Relaxed structures from a DFT study of the reaction BH3 → BH2* + H* (dissociative adsorption) on bare Ru(0001)

They can include metastable forms and reference structures, such as a clean host or a free molecule. Learned potentials proposed many of the starting structures, and made any amorphous part.

A slab (BH3Ru64), relaxed in r2SCAN+rVV10 with the first 32 atoms held:
68
Lattice="10.788 0 0 -5.394 9.3427 0 0 0 25" pbc="T T F"
Ru 0 1.557 6
Ru 2.697 1.557 6
Ru 5.394 1.557 6
Ru 8.091 1.557 6
Ru -1.348 3.893 6
Ru 1.349 3.893 6
Ru 4.046 3.893 6
Ru 6.743 3.893 6
Ru -2.697 6.229 6
Ru 0 6.229 6
Ru 2.697 6.229 6
Ru 5.394 6.229 6
Ru -4.045 8.564 6
Ru -1.348 8.564 6
Ru 1.349 8.564 6
Ru 4.046 8.564 6
Ru 1.349 0.779 8.126
Ru 4.045 0.779 8.126
Ru 6.743 0.779 8.126
Ru 9.44 0.779 8.126
Ru 0 3.114 8.126
Ru 2.697 3.114 8.126
Ru 5.394 3.114 8.126
Ru 8.091 3.114 8.126
Ru -1.348 5.45 8.126
Ru 1.349 5.45 8.126
Ru 4.046 5.45 8.126
Ru 6.743 5.45 8.126
Ru -2.697 7.786 8.126
Ru 0 7.786 8.126
Ru 2.697 7.786 8.126
Ru 5.394 7.786 8.126
Ru 5.391 1.559 10.249
Ru 8.09 1.559 10.249
Ru 1.346 3.894 10.215
Ru 1.347 8.563 10.249
Ru -0.002 1.558 10.257
Ru 2.694 1.558 10.257
Ru -1.351 3.895 10.258
Ru 4.043 3.894 10.256
Ru 6.74 3.891 10.261
Ru -2.7 6.23 10.258
Ru -0.003 6.229 10.258
Ru 2.695 6.23 10.257
Ru 5.393 6.231 10.258
Ru -4.048 8.563 10.258
Ru -1.348 8.567 10.261
Ru 4.04 8.567 10.261
Ru 1.345 0.733 12.295
Ru 4.045 0.77 12.302
Ru 6.739 0.781 12.302
Ru 9.432 0.771 12.302
Ru 5.402 3.118 12.302
Ru 8.075 3.116 12.302
Ru 6.739 5.442 12.301
Ru -1.392 5.475 12.296
Ru 4.083 5.476 12.295
Ru -2.691 7.792 12.3
Ru -0.01 7.797 12.302
Ru 2.7 7.796 12.302
Ru 5.383 7.792 12.301
Ru -0.064 3.08 12.361
Ru 2.753 3.082 12.361
Ru 1.346 5.523 12.361
B 1.345 3.895 13.733
H 0.261 3.271 14.148
H 2.426 3.27 14.149
H 1.344 5.145 14.149

A slab (BH3Ru64), relaxed in r2SCAN+rVV10 with the first 32 atoms held:
68
Lattice="10.788 0 0 -5.394 9.3427 0 0 0 25" pbc="T T F"
Ru 0 1.557 6
Ru 2.697 1.557 6
Ru 5.394 1.557 6
Ru 8.091 1.557 6
Ru -1.348 3.893 6
Ru 1.349 3.893 6
Ru 4.046 3.893 6
Ru 6.743 3.893 6
Ru -2.697 6.229 6
Ru 0 6.229 6
Ru 2.697 6.229 6
Ru 5.394 6.229 6
Ru -4.045 8.564 6
Ru -1.348 8.564 6
Ru 1.349 8.564 6
Ru 4.046 8.564 6
Ru 1.349 0.779 8.126
Ru 4.045 0.779 8.126
Ru 6.743 0.779 8.126
Ru 9.44 0.779 8.126
Ru 0 3.114 8.126
Ru 2.697 3.114 8.126
Ru 5.394 3.114 8.126
Ru 8.091 3.114 8.126
Ru -1.348 5.45 8.126
Ru 1.349 5.45 8.126
Ru 4.046 5.45 8.126
Ru 6.743 5.45 8.126
Ru -2.697 7.786 8.126
Ru 0 7.786 8.126
Ru 2.697 7.786 8.126
Ru 5.394 7.786 8.126
Ru -1.36 3.899 10.241
Ru 4.052 3.899 10.241
Ru -4.048 8.555 10.241
Ru 1.347 8.565 10.25
Ru -0.008 1.555 10.25
Ru 2.7 1.555 10.25
Ru 5.385 1.559 10.255
Ru 8.096 1.559 10.255
Ru 1.346 3.901 10.25
Ru 6.741 3.889 10.261
Ru -2.694 6.232 10.261
Ru 0.001 6.223 10.255
Ru 2.693 6.223 10.255
Ru 5.387 6.232 10.26
Ru -1.355 8.571 10.255
Ru 4.048 8.57 10.255
Ru 4.082 0.757 12.301
Ru 6.739 0.783 12.3
Ru 9.396 0.758 12.302
Ru 5.405 3.115 12.297
Ru 8.076 3.113 12.298
Ru -1.356 5.463 12.297
Ru 1.346 5.497 12.302
Ru 4.049 5.462 12.297
Ru 6.739 5.452 12.303
Ru -2.692 7.777 12.297
Ru -0.005 7.787 12.3
Ru 2.696 7.786 12.299
Ru 5.386 7.776 12.297
Ru 1.344 0.758 12.365
Ru -0.023 3.128 12.365
Ru 2.713 3.129 12.364
B 1.346 2.337 13.832
H 1.346 1.093 14.2
H 0.269 2.959 14.199
H 2.424 2.96 14.199

A slab (BH3Ru64), relaxed in r2SCAN+rVV10 with the first 32 atoms held:
68
Lattice="10.788 0 0 -5.394 9.3427 0 0 0 25" pbc="T T F"
Ru 0 1.557 6
Ru 2.697 1.557 6
Ru 5.394 1.557 6
Ru 8.091 1.557 6
Ru -1.348 3.893 6
Ru 1.348 3.893 6
Ru 4.045 3.893 6
Ru 6.743 3.893 6
Ru -2.697 6.228 6
Ru 0 6.228 6
Ru 2.697 6.228 6
Ru 5.394 6.228 6
Ru -4.045 8.564 6
Ru -1.348 8.564 6
Ru 1.348 8.564 6
Ru 4.045 8.564 6
Ru 1.348 0.779 8.126
Ru 4.045 0.779 8.126
Ru 6.743 0.779 8.126
Ru 9.44 0.779 8.126
Ru 0 3.114 8.126
Ru 2.697 3.114 8.126
Ru 5.394 3.114 8.126
Ru 8.091 3.114 8.126
Ru -1.348 5.45 8.126
Ru 1.348 5.45 8.126
Ru 4.045 5.45 8.126
Ru 6.743 5.45 8.126
Ru -2.697 7.786 8.126
Ru 0 7.786 8.126
Ru 2.697 7.786 8.126
Ru 5.394 7.786 8.126
Ru 5.391 1.559 10.249
Ru 8.09 1.559 10.249
Ru 1.346 3.894 10.215
Ru 1.347 8.564 10.249
Ru -0.002 1.558 10.257
Ru 2.694 1.558 10.257
Ru -1.351 3.895 10.258
Ru 4.043 3.894 10.257
Ru 6.74 3.891 10.261
Ru -2.7 6.23 10.258
Ru -0.003 6.229 10.258
Ru 2.695 6.23 10.257
Ru 5.393 6.231 10.258
Ru -4.048 8.563 10.258
Ru -1.348 8.568 10.261
Ru 4.04 8.568 10.262
Ru 1.345 0.733 12.296
Ru 4.045 0.77 12.302
Ru 6.739 0.781 12.302
Ru 9.431 0.771 12.302
Ru 5.402 3.118 12.302
Ru 8.075 3.116 12.302
Ru 6.739 5.442 12.301
Ru -1.392 5.476 12.296
Ru 4.083 5.477 12.295
Ru -2.691 7.793 12.301
Ru -0.011 7.797 12.302
Ru 2.701 7.796 12.302
Ru 5.383 7.791 12.301
Ru -0.064 3.08 12.36
Ru 2.753 3.082 12.36
Ru 1.346 5.522 12.36
B 1.345 3.895 13.733
H 0.261 3.271 14.148
H 2.427 3.27 14.15
H 1.344 5.146 14.148

A slab (BH3Ru64), relaxed in r2SCAN+rVV10 with the first 32 atoms held:
68
Lattice="10.788 0 0 -5.394 9.3427 0 0 0 25" pbc="T T F"
Ru 0 1.557 6
Ru 2.697 1.557 6
Ru 5.394 1.557 6
Ru 8.091 1.557 6
Ru -1.348 3.893 6
Ru 1.349 3.893 6
Ru 4.046 3.893 6
Ru 6.743 3.893 6
Ru -2.697 6.229 6
Ru 0 6.229 6
Ru 2.697 6.229 6
Ru 5.394 6.229 6
Ru -4.045 8.564 6
Ru -1.348 8.564 6
Ru 1.349 8.564 6
Ru 4.046 8.564 6
Ru 1.349 0.779 8.126
Ru 4.045 0.779 8.126
Ru 6.743 0.779 8.126
Ru 9.44 0.779 8.126
Ru 0 3.114 8.126
Ru 2.697 3.114 8.126
Ru 5.394 3.114 8.126
Ru 8.091 3.114 8.126
Ru -1.348 5.45 8.126
Ru 1.349 5.45 8.126
Ru 4.046 5.45 8.126
Ru 6.743 5.45 8.126
Ru -2.697 7.786 8.126
Ru 0 7.786 8.126
Ru 2.697 7.786 8.126
Ru 5.394 7.786 8.126
Ru 5.391 1.556 10.247
Ru 6.742 3.896 10.248
Ru 0 6.228 10.219
Ru -0.002 1.551 10.256
Ru 2.696 1.554 10.252
Ru 8.083 1.562 10.259
Ru -1.352 3.887 10.253
Ru 1.34 3.903 10.257
Ru 4.04 3.896 10.254
Ru -2.702 6.228 10.263
Ru 2.684 6.23 10.257
Ru 5.395 6.231 10.252
Ru -4.05 8.566 10.264
Ru -1.351 8.569 10.263
Ru 1.351 8.57 10.253
Ru 4.049 8.569 10.256
Ru 1.352 0.788 12.3
Ru 4.035 0.797 12.303
Ru 6.747 0.794 12.301
Ru 9.428 0.785 12.299
Ru -0.01 3.066 12.296
Ru 2.685 3.101 12.32
Ru 5.399 3.112 12.299
Ru 8.079 3.102 12.301
Ru 6.721 5.449 12.303
Ru 4.051 5.466 12.32
Ru -2.739 7.81 12.299
Ru 2.734 7.819 12.296
Ru 5.387 7.778 12.3
Ru -1.427 5.41 12.357
Ru 1.409 5.415 12.392
Ru -0.005 7.873 12.357
H 2.693 4.673 13.448
B -0.046 6.255 13.63
H -1.055 5.573 14.137
H 0.039 7.47 14.137

A slab (BH3Ru64), relaxed in r2SCAN+rVV10 with the first 32 atoms held:
68
Lattice="10.788 0 0 -5.394 9.3427 0 0 0 25" pbc="T T F"
Ru 0 1.557 6
Ru 2.697 1.557 6
Ru 5.394 1.557 6
Ru 8.091 1.557 6
Ru -1.348 3.893 6
Ru 1.349 3.893 6
Ru 4.046 3.893 6
Ru 6.743 3.893 6
Ru -2.697 6.229 6
Ru 0 6.229 6
Ru 2.697 6.229 6
Ru 5.394 6.229 6
Ru -4.045 8.564 6
Ru -1.348 8.564 6
Ru 1.349 8.564 6
Ru 4.046 8.564 6
Ru 1.349 0.779 8.126
Ru 4.045 0.779 8.126
Ru 6.743 0.779 8.126
Ru 9.44 0.779 8.126
Ru 0 3.114 8.126
Ru 2.697 3.114 8.126
Ru 5.394 3.114 8.126
Ru 8.091 3.114 8.126
Ru -1.348 5.45 8.126
Ru 1.349 5.45 8.126
Ru 4.046 5.45 8.126
Ru 6.743 5.45 8.126
Ru -2.697 7.786 8.126
Ru 0 7.786 8.126
Ru 2.697 7.786 8.126
Ru 5.394 7.786 8.126
Ru 5.392 1.557 10.247
Ru -0.006 6.222 10.232
Ru 5.394 6.235 10.246
Ru 1.352 8.574 10.244
Ru -0.003 1.552 10.255
Ru 2.696 1.553 10.251
Ru 8.084 1.56 10.256
Ru -1.344 3.896 10.25
Ru 1.341 3.896 10.256
Ru 4.041 3.898 10.255
Ru 6.743 3.897 10.251
Ru -2.687 6.233 10.259
Ru 2.682 6.232 10.257
Ru -4.054 8.566 10.263
Ru -1.357 8.575 10.252
Ru 4.05 8.567 10.256
Ru 1.35 0.79 12.301
Ru 4.037 0.794 12.3
Ru 6.744 0.789 12.298
Ru 9.428 0.787 12.299
Ru -0.012 3.086 12.3
Ru 2.686 3.107 12.32
Ru 5.4 3.113 12.297
Ru 8.092 3.126 12.302
Ru 4.042 5.465 12.319
Ru 6.752 5.451 12.303
Ru -2.725 7.799 12.302
Ru -0.002 7.83 12.348
Ru 2.722 7.814 12.298
Ru 5.388 7.777 12.302
Ru -1.422 5.418 12.362
Ru 1.391 5.432 12.373
H 2.705 4.661 13.436
B -0.024 6.306 13.789
H -0.009 7.687 14.042
H -0.097 5.861 14.903

A slab (BH3Ru64), relaxed in r2SCAN+rVV10 with the first 32 atoms held:
68
Lattice="10.788 0 0 -5.394 9.3427 0 0 0 25" pbc="T T F"
Ru 0 1.557 6
Ru 2.697 1.557 6
Ru 5.394 1.557 6
Ru 8.091 1.557 6
Ru -1.348 3.893 6
Ru 1.349 3.893 6
Ru 4.046 3.893 6
Ru 6.743 3.893 6
Ru -2.697 6.229 6
Ru 0 6.229 6
Ru 2.697 6.229 6
Ru 5.394 6.229 6
Ru -4.045 8.564 6
Ru -1.348 8.564 6
Ru 1.349 8.564 6
Ru 4.046 8.564 6
Ru 1.349 0.779 8.126
Ru 4.045 0.779 8.126
Ru 6.743 0.779 8.126
Ru 9.44 0.779 8.126
Ru 0 3.114 8.126
Ru 2.697 3.114 8.126
Ru 5.394 3.114 8.126
Ru 8.091 3.114 8.126
Ru -1.348 5.45 8.126
Ru 1.349 5.45 8.126
Ru 4.046 5.45 8.126
Ru 6.743 5.45 8.126
Ru -2.697 7.786 8.126
Ru 0 7.786 8.126
Ru 2.697 7.786 8.126
Ru 5.394 7.786 8.126
Ru 5.392 1.558 10.248
Ru -1.343 3.897 10.248
Ru 1.338 3.893 10.246
Ru 4.04 3.897 10.249
Ru 6.741 3.896 10.247
Ru 0 6.217 10.236
Ru 5.39 6.233 10.247
Ru -1.355 8.576 10.246
Ru 1.355 8.576 10.249
Ru -0.002 1.553 10.255
Ru 2.699 1.557 10.255
Ru 8.086 1.56 10.26
Ru -2.687 6.229 10.259
Ru 2.681 6.234 10.254
Ru -4.053 8.567 10.253
Ru 4.05 8.565 10.261
Ru 1.355 0.784 12.298
Ru 4.033 0.786 12.3
Ru 6.745 0.793 12.301
Ru 9.432 0.787 12.302
Ru -0.007 3.095 12.298
Ru 2.683 3.129 12.299
Ru 5.393 3.124 12.295
Ru 8.092 3.116 12.301
Ru 6.731 5.444 12.323
Ru 4.031 5.454 12.299
Ru -2.725 7.821 12.321
Ru 0.004 7.835 12.341
Ru 2.721 7.8 12.301
Ru 5.38 7.785 12.302
Ru -1.391 5.421 12.393
Ru 1.415 5.418 12.359
H -2.718 6.211 13.409
B 0.064 6.31 13.791
H -0.004 7.684 14.039
H 0.11 5.874 14.91

A slab (BH3Ru64), relaxed in r2SCAN+rVV10 with the first 32 atoms held:
68
Lattice="10.788 0 0 -5.394 9.3427 0 0 0 25" pbc="T T F"
Ru 0 1.557 6
Ru 2.697 1.557 6
Ru 5.394 1.557 6
Ru 8.091 1.557 6
Ru -1.348 3.893 6
Ru 1.348 3.893 6
Ru 4.045 3.893 6
Ru 6.743 3.893 6
Ru -2.697 6.228 6
Ru 0 6.228 6
Ru 2.697 6.228 6
Ru 5.394 6.228 6
Ru -4.045 8.564 6
Ru -1.348 8.564 6
Ru 1.348 8.564 6
Ru 4.045 8.564 6
Ru 1.348 0.779 8.126
Ru 4.045 0.779 8.126
Ru 6.743 0.779 8.126
Ru 9.44 0.779 8.126
Ru 0 3.114 8.126
Ru 2.697 3.114 8.126
Ru 5.394 3.114 8.126
Ru 8.091 3.114 8.126
Ru -1.348 5.45 8.126
Ru 1.348 5.45 8.126
Ru 4.045 5.45 8.126
Ru 6.743 5.45 8.126
Ru -2.697 7.786 8.126
Ru 0 7.786 8.126
Ru 2.697 7.786 8.126
Ru 5.394 7.786 8.126
Ru 5.389 1.559 10.248
Ru 8.092 1.559 10.248
Ru 1.346 3.898 10.219
Ru -0.006 1.557 10.262
Ru 2.698 1.557 10.262
Ru -1.358 3.897 10.254
Ru 4.049 3.897 10.253
Ru 6.74 3.89 10.258
Ru -2.705 6.233 10.255
Ru 0.003 6.22 10.258
Ru 2.689 6.222 10.257
Ru 5.397 6.235 10.255
Ru -4.048 8.562 10.263
Ru -1.353 8.569 10.252
Ru 1.347 8.563 10.253
Ru 4.045 8.569 10.252
Ru 1.345 0.736 12.297
Ru 4.052 0.766 12.303
Ru 6.739 0.79 12.299
Ru 9.425 0.767 12.303
Ru 5.408 3.117 12.3
Ru 8.069 3.115 12.3
Ru 6.738 5.445 12.299
Ru -1.397 5.472 12.297
Ru 4.088 5.473 12.295
Ru -2.691 7.789 12.299
Ru -0.02 7.79 12.319
Ru 2.709 7.79 12.321
Ru 5.382 7.787 12.3
Ru -0.077 3.071 12.357
Ru 2.765 3.073 12.357
Ru 1.345 5.527 12.392
H 1.35 7.007 13.45
B 1.344 3.846 13.631
H 0.249 3.313 14.137
H 2.439 3.315 14.139
